Relaxed point defects in BiSe (P-3m1)

Each is one defect in a periodic cell, named by the atoms that it adds and removes. Nearby atoms may have rearranged, and its site needn't be the most stable one. Unless it was free, the lattice is the bulk crystal's, which may come from another functional.

One Bi vacancy (Bi41Se42), relaxed in r2SCAN+D4:
83
Lattice="-8.4252 -7.2964 0 -2.1063 10.9446 0 -12.6378 -7.2964 -23.7037" pbc="T T T"
Se -18.989 -8.547 -22.326
Se -14.708 -8.52 -22.325
Se -16.803 -4.876 -22.326
Se -12.637 -4.864 -22.326
Se -21.075 -4.818 -22.326
Se -18.967 -1.183 -22.325
Se -14.766 -1.242 -22.325
Bi -18.963 -10.919 -20.815
Bi -12.609 -7.302 -20.816
Bi -16.787 -7.215 -20.756
Bi -14.76 -3.668 -20.815
Bi -19.055 -3.634 -20.755
Bi -12.597 -0.094 -20.756
Bi -16.848 0 -20.839
Se -18.954 -6.08 -18.95
Se -16.859 -9.744 -18.89
Se -14.804 -6.092 -18.907
Se -10.488 -6.125 -18.906
Se -16.83 -2.432 -18.89
Se -12.617 -2.372 -18.906
Se -14.751 1.233 -18.891
Bi -14.656 -8.456 -17.023
Bi -16.777 -4.832 -17.033
Bi -14.739 -1.316 -17.022
Bi -10.539 -1.293 -17.033
Bi -19.045 -1.169 -17.023
Bi -12.702 2.481 -17.032
Se -12.617 -7.37 -15.47
Se -16.81 -7.265 -15.489
Se -14.825 -3.62 -15.463
Se -10.465 -3.589 -15.465
Se -16.848 0.003 -15.504
Se -12.628 -0.044 -15.489
Se -10.574 3.666 -15.488
Bi -14.743 -6.077 -12.965
Bi -10.535 -6.088 -12.968
Bi -16.803 -2.452 -13.046
Bi -8.458 -2.463 -13.045
Bi -12.63 -2.437 -12.965
Bi -14.747 1.258 -13.04
Bi -10.528 1.213 -12.946
Bi -14.747 -8.542 -11.217
Bi -12.637 -4.866 -11.162
Bi -8.402 -4.857 -11.221
Bi -14.766 -1.201 -11.217
Bi -10.513 -1.238 -11.18
Bi -12.657 2.423 -11.178
Bi -8.419 2.456 -11.18
Se -12.644 -7.3 -8.369
Se -10.526 -3.657 -8.369
Se -6.318 -3.65 -8.363
Se -12.634 -0.009 -8.367
Se -8.421 0.002 -8.368
Se -10.538 3.648 -8.367
Se -6.315 3.655 -8.37
Bi -10.533 -6.083 -6.818
Bi -12.636 -2.436 -6.818
Bi -8.422 -2.432 -6.817
Bi -4.211 -2.434 -6.817
Bi -10.53 1.214 -6.815
Bi -6.317 1.216 -6.816
Bi -8.424 4.863 -6.817
Se -8.424 -4.866 -4.951
Se -6.315 -1.213 -4.955
Se -6.317 6.078 -4.951
Se -10.528 -1.216 -4.946
Se -12.635 2.426 -4.946
Se -8.425 2.43 -4.95
Se -4.215 2.43 -4.945
Bi -10.53 -3.651 -2.994
Bi -6.319 -3.65 -2.993
Bi -8.424 -0.002 -2.992
Bi -4.21 0.001 -2.991
Bi -10.529 3.649 -2.994
Bi -6.316 3.647 -2.991
Bi -4.211 7.296 -2.991
Se -8.427 -2.435 -1.491
Se -4.211 -2.431 -1.488
Se -10.526 1.214 -1.488
Se -6.316 1.216 -1.484
Se -2.1 1.212 -1.489
Se -8.423 4.872 -1.49
Se -4.212 4.861 -1.488

One Bi vacancy (Bi41Se42), relaxed in r2SCAN+rVV10:
83
Lattice="-8.4213 -7.2931 0 -2.1053 10.9396 0 -12.632 -7.2931 -23.4858" pbc="T T T"
Se -18.974 -8.54 -22.138
Se -14.705 -8.513 -22.14
Se -16.801 -4.869 -22.139
Se -12.631 -4.862 -22.142
Se -21.066 -4.822 -22.139
Se -18.959 -1.186 -22.14
Se -14.755 -1.24 -22.14
Bi -18.954 -10.915 -20.625
Bi -12.605 -7.298 -20.626
Bi -16.781 -7.213 -20.568
Bi -14.752 -3.665 -20.626
Bi -19.044 -3.632 -20.567
Bi -12.592 -0.092 -20.568
Bi -16.841 0.001 -20.65
Se -18.946 -6.077 -18.761
Se -16.849 -9.736 -18.71
Se -14.789 -6.085 -18.723
Se -10.491 -6.116 -18.722
Se -16.825 -2.43 -18.71
Se -12.613 -2.379 -18.722
Se -14.743 1.23 -18.711
Bi -16.768 -4.831 -16.856
Bi -10.535 -1.292 -16.855
Bi -12.696 2.482 -16.854
Bi -14.649 -8.45 -16.844
Bi -14.731 -1.315 -16.844
Bi -19.036 -1.168 -16.845
Se -12.612 -7.352 -15.297
Se -16.803 -7.263 -15.309
Se -14.807 -3.624 -15.289
Se -10.471 -3.593 -15.291
Se -16.84 0.004 -15.324
Se -12.624 -0.041 -15.31
Se -10.567 3.665 -15.31
Bi -8.454 -2.463 -12.893
Bi -16.796 -2.45 -12.896
Bi -14.742 1.258 -12.888
Bi -14.734 -6.076 -12.819
Bi -10.531 -6.083 -12.822
Bi -12.627 -2.438 -12.82
Bi -10.524 1.213 -12.803
Bi -14.742 -8.536 -11.064
Bi -8.399 -4.857 -11.067
Bi -14.758 -1.199 -11.064
Bi -12.631 -4.864 -11.013
Bi -10.512 -1.235 -11.032
Bi -12.649 2.424 -11.031
Bi -8.415 2.452 -11.033
Se -12.64 -7.297 -8.299
Se -10.521 -3.656 -8.299
Se -6.316 -3.649 -8.29
Se -12.629 -0.009 -8.297
Se -8.418 0.003 -8.298
Se -10.536 3.646 -8.296
Se -6.313 3.654 -8.3
Bi -10.53 -6.08 -6.743
Bi -12.631 -2.435 -6.743
Bi -8.42 -2.43 -6.741
Bi -4.209 -2.433 -6.741
Bi -10.526 1.214 -6.74
Bi -6.315 1.217 -6.741
Bi -8.422 4.86 -6.741
Se -8.422 -4.862 -4.882
Se -10.525 -1.214 -4.876
Se -6.312 -1.212 -4.886
Se -12.629 2.426 -4.876
Se -8.422 2.428 -4.88
Se -4.214 2.43 -4.876
Se -6.314 6.075 -4.882
Bi -10.527 -3.649 -2.929
Bi -6.317 -3.648 -2.928
Bi -8.421 -0.001 -2.927
Bi -4.209 0.002 -2.925
Bi -10.525 3.648 -2.929
Bi -6.314 3.646 -2.926
Bi -4.209 7.293 -2.926
Se -8.424 -2.434 -1.423
Se -4.21 -2.429 -1.42
Se -10.521 1.214 -1.419
Se -6.314 1.216 -1.415
Se -2.099 1.212 -1.421
Se -8.42 4.871 -1.422
Se -4.211 4.859 -1.419
